Relaxed point defects in Li3Mn3O8 (Pmna)

Each is one defect in a periodic cell, named by the atoms that it adds and removes. Nearby atoms may have rearranged, and its site needn't be the most stable one. Unless it was free, the lattice is the bulk crystal's, which may come from another functional.

One O vacancy (Li12Mn12O31, net moment 34 μB), relaxed in r2SCAN:
55
Lattice="5.6715 5.7648 0 -5.6715 0 -8.0677 -22.6861 0 -16.1353" pbc="T T T"
O -22.668 2.947 -22.04
O -21.374 4.216 -20.33
Li -22.66 0.006 -20.127
O -21.387 1.566 -19.98
Li -19.865 4.348 -19.188
O -19.862 0.245 -18.172
Mn -18.449 1.455 -18.16
Mn -21.285 1.433 -18.129
O -22.723 0.252 -18.046
O -19.861 2.773 -18.037
Li -17.026 4.316 -17.126
O -18.545 1.549 -16.3
O -21.187 1.571 -16.276
Li -19.869 0.135 -16.124
O -15.486 3.878 -16.016
O -12.81 4.297 -16.042
Li -17.287 1.406 -14.986
O -14.082 3.004 -14.256
Mn -15.585 4.26 -14.081
O -14.196 5.512 -14.14
O -11.321 5.555 -14.138
O -11.356 3.022 -14.014
Mn -12.729 4.379 -14.048
Li -14.176 1.398 -13.044
O -10.039 4.207 -12.257
O -12.658 4.256 -12.244
Mn -11.376 2.918 -12.127
O -10.046 1.545 -12.031
O -12.65 1.566 -11.95
Li -8.511 4.379 -11.159
Mn -9.932 1.446 -10.295
O -11.317 2.771 -10.224
O -8.57 0.258 -10.08
Mn -7.117 1.442 -10.104
O -11.29 0.288 -10.031
O -8.534 2.784 -9.944
Li -5.536 4.38 -9.118
O -7.423 1.561 -8.145
Mn -2.844 2.884 -8.064
Mn -8.28 3.079 -8.079
Li -2.721 5.6 -8.079
O -4.122 4.243 -7.907
O -1.497 4.17 -7.907
Li -5.689 1.398 -7.072
O -2.835 2.985 -6.159
O 0.037 5.467 -6.142
Mn -4.228 4.337 -6.042
Mn -1.407 4.308 -6.05
O -2.807 5.522 -6.017
Li -2.814 1.396 -5.038
O -1.301 4.196 -4.192
Li -0.041 5.753 -4.098
Mn -0.008 2.877 -4.008
O -1.322 1.532 -3.849
O -0.041 2.771 -2.099
